Relaxed structures from a DFT study of interstitial H near the interface of nitrided SiO2 on the polar faces of 4H-SiC

They can include metastable forms and reference structures, such as a clean host or a free molecule. Learned potentials proposed many of the starting structures, and made any amorphous part.

A periodic cell (C166H7N26O124Si244, net moment 1 μB), relaxed in HSE06:
567
Lattice="10.6704 11.089 0 -11.524 11.089 0 -0.4669 -0.38 26.8402" pbc="T T T"
C -3.534 11.789 0.561
C 7.565 11.788 0.563
C 3.29 7.291 0.709
C 0.206 7.943 0.696
C -9.491 13.149 0.734
C 1.608 13.15 0.729
C 2.863 18.38 0.707
C -0.22 19.033 0.696
C -0.965 2.938 0.824
C -4.758 6.517 0.767
C -1.392 14.028 0.82
C -5.186 17.604 0.768
C 1.216 5.058 0.889
N -2.722 8.785 0.913
N 8.376 8.785 0.914
N -5.691 9.566 0.895
N 5.408 9.564 0.896
N -0.551 10.969 0.92
N 10.546 10.969 0.924
C 0.79 16.148 0.885
N -1.848 5.822 1.034
N -8.646 10.249 0.967
N 2.453 10.248 0.965
N -6.516 12.465 0.952
N 4.583 12.465 0.95
N -4.428 14.696 0.997
N 6.672 14.696 0.998
N -7.329 15.372 1.001
N 3.771 15.373 0.998
N -2.275 16.912 1.032
Si -6.069 7.854 1.306
Si 5.028 7.853 1.307
Si -1.05 9.286 1.316
Si -3.993 10.006 1.277
Si 7.106 10.006 1.279
Si -1.792 12.222 1.327
Si 9.305 12.222 1.332
Si 1.566 19.638 1.35
Si -1.476 20.375 1.318
Si 0.767 3.331 1.448
Si 2.947 5.516 1.448
Si -3.05 7.075 1.424
Si 1.993 8.549 1.351
Si -6.957 10.758 1.388
Si 4.142 10.757 1.387
Si -9.945 11.412 1.382
Si 1.153 11.412 1.377
Si -4.841 12.991 1.372
Si 6.258 12.99 1.373
Si -7.763 13.677 1.389
Si 3.337 13.678 1.385
Si 0.341 14.421 1.443
Si 2.521 16.606 1.444
Si -3.477 18.164 1.424
Si -2.319 4.135 1.457
Si -0.16 6.248 1.488
Si -2.748 15.225 1.453
Si -5.681 15.866 1.459
Si 5.419 15.866 1.457
Si -0.587 17.338 1.485
C -6.103 7.773 3.216
C 4.993 7.772 3.218
C 1.992 8.496 3.245
C -0.97 9.238 3.225
C -3.968 10.029 3.201
C 7.13 10.029 3.204
C -1.84 12.223 3.227
C 9.258 12.222 3.233
C 1.565 19.585 3.244
C -1.397 20.327 3.228
C 0.747 3.333 3.314
C -2.264 4.087 3.321
C 2.882 5.564 3.314
C -0.119 6.287 3.337
C -3.118 7.056 3.297
C -6.955 10.733 3.27
C 4.144 10.733 3.269
C -9.945 11.468 3.269
C 1.153 11.468 3.264
C -4.814 12.945 3.26
C 6.287 12.944 3.261
C -7.811 13.68 3.28
C 3.289 13.68 3.276
C 0.321 14.422 3.307
C -2.693 15.177 3.317
C -5.669 15.917 3.322
C 5.432 15.918 3.32
C 2.457 16.653 3.31
C -0.546 17.376 3.334
C -3.547 18.145 3.296
Si 0.3 1.604 3.903
Si 2.454 3.829 3.932
Si -0.549 4.561 3.941
Si -3.538 5.328 3.938
Si 4.582 6.063 3.923
Si 1.591 6.786 3.924
Si -1.407 7.538 3.92
Si -4.398 8.298 3.874
Si 6.698 8.298 3.875
Si -7.388 9.005 3.877
Si 3.71 9.005 3.877
Si 0.723 9.739 3.883
Si -2.259 10.487 3.855
Si 8.839 10.486 3.862
Si -5.247 11.229 3.892
Si 5.851 11.229 3.894
Si -8.237 11.959 3.909
Si 2.861 11.959 3.904
Si -0.126 12.694 3.895
Si -3.117 13.442 3.902
Si 7.982 13.441 3.907
Si -6.098 14.178 3.915
Si 5.002 14.178 3.912
Si 2.028 14.918 3.924
Si -0.977 15.649 3.933
Si -3.969 16.417 3.936
Si 4.158 17.152 3.919
Si 1.164 17.875 3.919
Si -1.835 18.626 3.918
Si 0.296 20.828 3.888
C 0.3 1.607 5.793
C 2.446 3.834 5.814
C -0.547 4.569 5.818
C -3.537 5.324 5.817
C 4.576 6.062 5.809
C 1.587 6.791 5.812
C -1.408 7.538 5.804
C -4.401 8.283 5.779
C 6.693 8.282 5.781
C -7.386 9.002 5.781
C 3.713 9.005 5.78
C 0.728 9.737 5.778
C -2.262 10.482 5.757
C 8.836 10.48 5.766
C -5.248 11.227 5.789
C 5.85 11.228 5.792
C -8.235 11.962 5.801
C 2.865 11.963 5.794
C -0.127 12.697 5.783
C -3.115 13.441 5.791
C 7.987 13.44 5.797
C -6.096 14.181 5.802
C 5.008 14.182 5.798
C 2.022 14.923 5.804
C -0.977 15.657 5.809
C -3.971 16.413 5.814
C 4.156 17.151 5.803
C 1.161 17.878 5.805
C -1.838 18.625 5.801
C 0.3 20.825 5.784
Si 0.735 3.335 6.424
Si -2.261 4.082 6.419
Si 2.872 5.562 6.43
Si -0.127 6.304 6.423
Si -3.117 7.051 6.425
Si -6.101 7.783 6.421
Si 4.992 7.783 6.426
Si 2.011 8.515 6.423
Si -0.981 9.262 6.409
Si -3.968 9.999 6.409
Si 7.128 9.998 6.412
Si -6.955 10.728 6.416
Si 4.143 10.729 6.415
Si -9.942 11.46 6.41
Si 1.155 11.46 6.398
Si -1.836 12.2 6.394
Si 9.264 12.199 6.405
Si -4.819 12.948 6.422
Si 6.282 12.949 6.424
Si -7.8 13.688 6.425
Si 3.303 13.689 6.414
Si 0.309 14.424 6.41
Si -2.693 15.173 6.41
Si -5.676 15.912 6.431
Si 5.428 15.912 6.429
Si 2.451 16.651 6.418
Si -0.556 17.392 6.412
Si -3.548 18.138 6.424
Si 1.581 19.6 6.424
Si -1.407 20.345 6.415
C -1.406 1.104 8.284
C 0.733 3.337 8.305
C -2.265 4.086 8.292
C -5.244 4.82 8.316
C 2.87 5.56 8.31
C -0.131 6.313 8.302
C -3.113 7.047 8.316
C -6.102 7.776 8.31
C 4.988 7.775 8.316
C -9.091 8.507 8.318
C 2.012 8.516 8.315
C -0.98 9.272 8.296
C -3.969 9.996 8.301
C 7.125 9.992 8.305
C -6.955 10.725 8.309
C 4.142 10.729 8.31
C -9.938 11.455 8.291
C 1.159 11.458 8.275
C -1.837 12.199 8.27
C -4.821 12.952 8.309
C 6.283 12.952 8.313
C -7.798 13.691 8.305
C 3.31 13.694 8.29
C 0.31 14.427 8.289
C -2.701 15.18 8.28
C -5.683 15.909 8.318
C 2.455 16.65 8.293
C -0.561 17.396 8.286
C -3.547 18.132 8.314
C -1.406 20.345 8.306
Si -0.999 2.836 8.886
Si -3.96 3.592 8.946
Si 1.158 5.089 8.914
Si -1.831 5.804 8.94
Si -4.821 6.546 8.945
Si 0.296 8.042 8.932
Si -2.682 8.776 8.936
Si -5.674 9.494 8.943
Si 5.418 9.493 8.947
Si -8.662 10.229 8.946
Si 2.432 10.241 8.948
Si -11.641 10.977 8.934
Si -0.543 10.995 8.925
Si -3.538 11.721 8.931
Si 7.56 11.715 8.936
Si -6.529 12.453 8.94
Si 4.573 12.456 8.937
Si -9.499 13.173 8.91
Si 1.611 13.171 8.881
Si -1.433 13.932 8.86
Si -4.397 14.682 8.937
Si 3.723 15.416 8.947
Si 0.739 16.186 8.885
Si -2.258 16.894 8.93
Si -5.256 17.634 8.947
Si -0.134 19.107 8.947
Si -3.114 19.858 8.938
Si -7.806 7.276 8.951
Si 3.283 7.276 8.963
Si -7.386 15.415 8.96
C -1.008 2.824 10.74
C 1.624 13.165 10.739
C -1.441 13.936 10.706
C 0.743 16.199 10.743
C -3.946 3.596 10.841
C 1.145 5.104 10.786
C -1.828 5.8 10.842
C -4.816 6.544 10.838
C 0.284 8.063 10.817
C -2.678 8.786 10.829
C -5.677 9.48 10.84
C 5.407 9.478 10.845
C -8.663 10.213 10.847
C -11.631 10.976 10.833
C -0.536 11.018 10.825
C -3.537 11.728 10.826
C 7.56 11.713 10.831
C -6.536 12.45 10.833
C 4.569 12.456 10.828
C -9.498 13.164 10.779
C -4.392 14.688 10.83
C -2.254 16.892 10.829
C -5.256 17.63 10.842
C -3.114 19.862 10.83
C -7.811 7.264 10.854
C 3.268 7.263 10.873
C 2.426 10.241 10.855
C -7.389 15.414 10.87
C 3.729 15.418 10.854
C -0.146 19.099 10.852
Si 0.306 14.428 11.133
Si 0.708 3.339 11.234
Si -1.388 1.121 11.437
Si -0.13 6.342 11.441
Si -3.104 7.053 11.435
Si -3.976 10.004 11.448
Si -1.818 12.251 11.426
Si -4.829 12.963 11.437
Si 6.275 12.958 11.436
Si -2.663 15.159 11.432
Si -3.54 18.133 11.432
Si -2.213 4.053 11.472
Si -5.221 4.821 11.479
Si 2.826 5.529 11.515
Si -6.107 7.748 11.486
Si 4.976 7.745 11.495
Si -9.108 8.482 11.474
Si 1.984 8.512 11.475
Si -0.979 9.314 11.457
Si 7.113 9.99 11.451
Si -6.953 10.717 11.453
Si 4.14 10.73 11.455
Si -9.925 11.455 11.479
Si 1.165 11.497 11.491
Si -7.826 13.681 11.468
Si 3.283 13.693 11.455
Si -5.669 15.909 11.483
Si 2.423 16.626 11.483
Si -0.547 17.361 11.482
Si -1.408 20.356 11.468
C 0.308 14.425 12.855
C 0.704 3.267 12.975
C -1.369 1.113 13.331
C -0.123 6.585 13.306
C -3.094 7.069 13.3
C -3.987 10.018 13.333
C 7.095 9.988 13.335
C -6.951 10.692 13.341
C 4.135 10.715 13.344
C -1.806 12.301 13.322
C 6.245 12.949 13.303
C -4.845 12.975 13.305
C -2.629 15.152 13.347
C -3.534 18.14 13.296
C -2.2 3.988 13.391
C -5.175 4.83 13.392
C -6.125 7.713 13.405
C 4.951 7.71 13.416
C -9.121 8.449 13.357
C 1.978 8.52 13.358
C -1 9.417 13.366
C -9.896 11.409 13.434
C -7.836 13.673 13.371
C 3.268 13.706 13.362
C -5.636 15.916 13.398
C 2.406 16.581 13.419
C -0.555 17.333 13.434
C -1.415 20.373 13.375
C 2.781 5.472 13.467
C 1.169 11.528 13.476
H -0.538 5.683 13.793
Si 0.407 1.661 13.881
Si -2.709 2.303 13.911
Si 2.202 3.654 13.938
Si -3.409 5.323 13.932
Si -1.452 7.729 13.924
Si -7.412 8.964 13.917
Si 3.683 8.995 13.921
Si 8.79 10.511 13.939
Si -2.307 10.613 13.929
Si -5.27 11.249 13.938
Si 5.82 11.236 13.94
Si -0.071 12.942 13.878
Si -3.128 13.469 13.916
Si 1.786 14.824 13.872
Si -0.803 15.472 13.884
Si -3.872 16.421 13.92
Si -1.851 18.653 13.949
Si -6.536 5.954 14.047
Si 6.685 8.248 13.965
Si -4.402 8.268 13.961
Si -10.372 9.687 14.042
Si -8.182 11.941 13.991
Si 2.911 11.987 13.994
Si -6.112 14.207 13.99
Si 5.003 14.214 13.984
Si 4.526 5.95 14.067
Si 1.562 6.783 14.071
Si 0.719 9.779 14.053
Si 1.144 17.801 14.074
Si -0.4 3.966 14.275
C 0.307 14.393 15.169
C 0.835 2.863 15.303
H 6.704 8.245 15.445
H -4.392 8.271 15.442
O -3.122 5.473 15.539
O -7.612 8.921 15.538
O 3.482 8.952 15.543
O -3.572 16.541 15.532
O -2.706 2.149 15.553
N -1.581 7.815 15.649
O 8.536 10.698 15.573
O -2.552 10.777 15.566
O -7.888 12.029 15.615
O 3.214 12.068 15.617
O -3.153 13.306 15.555
O 4.542 5.671 15.707
N -5.23 11.507 15.679
N 5.866 11.487 15.683
N 4.958 14.191 15.746
O 4.128 16.758 15.686
N -2.019 18.856 15.662
N 0.736 9.463 15.797
N -6.17 14.187 15.751
N 0.313 20.494 15.792
N 1.609 6.828 15.852
N 1.205 17.866 15.855
Si 7.489 11.809 16.185
Si -3.614 11.869 16.182
Si -8.966 8.42 16.276
Si 2.121 8.467 16.278
Si -6.483 12.546 16.284
Si 4.631 12.555 16.283
H 0.291 14.363 16.256
H 0.873 2.713 16.379
Si -2.101 6.363 16.42
Si -2.537 17.404 16.426
O -0.747 5.482 16.747
Si -0.615 8.816 16.684
Si -6.516 15.578 16.738
Si 4.601 15.585 16.727
O -1.168 16.526 16.694
Si -1.039 19.855 16.683
Si 0.606 6.298 17.185
Si 0.182 17.336 17.171
O -4.956 5.186 17.694
O -2.888 6.829 17.724
O 0.027 7.728 17.716
O -5.4 16.258 17.711
O -3.302 17.854 17.745
O -0.395 18.764 17.71
O -8.513 8.427 17.804
O 2.57 8.466 17.808
O -1.314 9.74 17.812
O 7.488 11.935 17.762
O -3.624 11.977 17.761
O -7.6 15.015 17.847
O 3.519 15.024 17.839
O -1.72 20.785 17.816
O -6.64 12.595 17.899
O 4.476 12.605 17.898
Si -4.213 6.364 18.507
Si -4.646 17.431 18.522
O 1.169 5.698 18.605
O 0.724 16.74 18.603
O -5.15 7.671 18.701
O 5.963 7.667 18.699
O 0.259 0.67 18.843
O -0.141 11.776 18.833
Si -7.536 13.665 18.753
Si 3.582 13.678 18.75
O -9.024 13.076 18.953
O 2.095 13.093 18.962
Si -1.08 10.504 19.211
Si -1.509 21.555 19.216
Si -8.64 8.858 19.338
Si 2.46 8.876 19.349
O -5.066 10.338 19.304
O 6.018 10.334 19.311
Si -3.908 11.476 19.259
Si 7.195 11.452 19.265
O -9.049 10.421 19.352
O 2.075 10.443 19.389
Si -9.815 11.832 19.566
Si 1.298 11.852 19.575
Si -5.572 8.845 19.734
Si 5.53 8.834 19.736
O 8.563 10.794 19.767
O -2.524 10.856 19.766
O -3.634 5.814 19.904
O -4.08 16.894 19.929
Si 0.688 6.397 20.028
O -7.162 8.794 19.971
O 3.94 8.773 19.972
Si 0.253 17.464 20.019
O -0.946 6.215 20.122
O 1.423 7.862 20.086
O -4.124 12.814 20.133
O 7.005 12.799 20.129
O -1.382 17.292 20.119
O 0.999 18.925 20.071
O -6.918 13.856 20.224
O 4.204 13.87 20.22
O -0.378 9.85 20.558
O -0.801 20.912 20.564
Si -2.283 5.508 20.738
Si -2.718 16.594 20.748
O -2.167 3.88 20.837
O -2.604 14.967 20.852
O -4.898 8.469 21.144
O 6.208 8.464 21.146
O -10.099 11.957 21.168
O 0.992 11.984 21.173
Si -3.171 2.698 21.324
Si -3.618 13.79 21.331
O 1.199 5.684 21.395
O 0.763 16.763 21.393
Si -6.402 13.692 21.742
Si 4.71 13.697 21.741
Si -10.886 10.687 21.831
Si 0.209 10.708 21.829
O -4.988 14.471 21.883
O 6.13 14.466 21.878
O -2.532 6.098 22.212
O -3.474 10.407 22.155
O 7.614 10.417 22.163
O -6.079 12.16 22.177
O 5.024 12.163 22.175
O -2.954 17.195 22.22
O -2.448 1.835 22.492
Si -4.48 9.205 22.501
Si 6.615 9.207 22.503
O -2.897 12.921 22.495
O -0.569 0.061 22.772
O -9.837 9.926 22.805
O 1.259 9.94 22.797
O -0.997 11.166 22.775
O -7.535 14.202 22.757
O 3.577 14.21 22.755
Si 1.296 5.783 23
Si -2.557 11.421 23.001
Si 8.546 11.421 23.003
Si 0.869 16.868 22.997
O -5.751 9.818 23.277
O 5.337 9.816 23.271
O -3.748 8.141 23.423
O 7.35 8.149 23.429
O 1.842 4.369 23.523
Si -3.361 6.591 23.485
O 2.341 6.919 23.465
O 1.421 15.455 23.518
Si -3.788 17.687 23.491
O 1.912 18.006 23.461
Si -6.231 11.326 23.555
Si 4.868 11.327 23.551
O -4.695 5.698 23.686
O -5.121 16.792 23.689
O -0.089 6.109 23.754
O -0.515 17.194 23.755
O -7.791 11.3 23.885
O 3.307 11.306 23.881
Si 3.188 3.663 24.035
Si 2.767 14.752 24.031
Si -9.06 10.362 24.165
Si 2.037 10.368 24.159
O -2.911 11.103 24.565
O 8.195 11.108 24.569
O -6.513 7.317 24.685
O 4.585 7.319 24.691
O 4.197 4.686 24.776
Si -5.804 5.866 24.838
Si 5.292 5.867 24.839
O -2.451 6.53 24.799
Si -8.108 7.524 24.799
Si 2.99 7.529 24.801
O -5.382 11.962 24.8
O 5.72 11.956 24.797
O 3.771 15.774 24.779
O -2.877 17.625 24.804
O -8.54 9.055 24.932
O 2.557 9.06 24.924
Si -0.968 6.046 25.11
O -10.006 11.232 25.135
O 1.091 11.234 25.132
O -8.879 13.636 25.073
O 2.222 13.635 25.068
Si -1.395 17.136 25.11
O -0.046 2.168 25.236
O -0.471 13.261 25.233
O -2.816 2.362 25.371
O -3.242 13.449 25.368
O -1.117 4.47 25.492
Si -3.918 11.953 25.525
Si 7.182 11.952 25.526
O -1.547 15.56 25.491
Si 1.432 1.66 25.696
Si 1.007 12.752 25.692
Si -1.357 2.911 25.847
Si -1.784 14.001 25.844
O 2.544 6.722 26.144
O -0.299 7.137 26.144
O 2.119 17.806 26.143
O -0.723 18.228 26.143
O -4.992 5.877 26.227
O -5.421 16.962 26.228
H 0.788 4.683 26.64
H 0.363 15.774 26.636
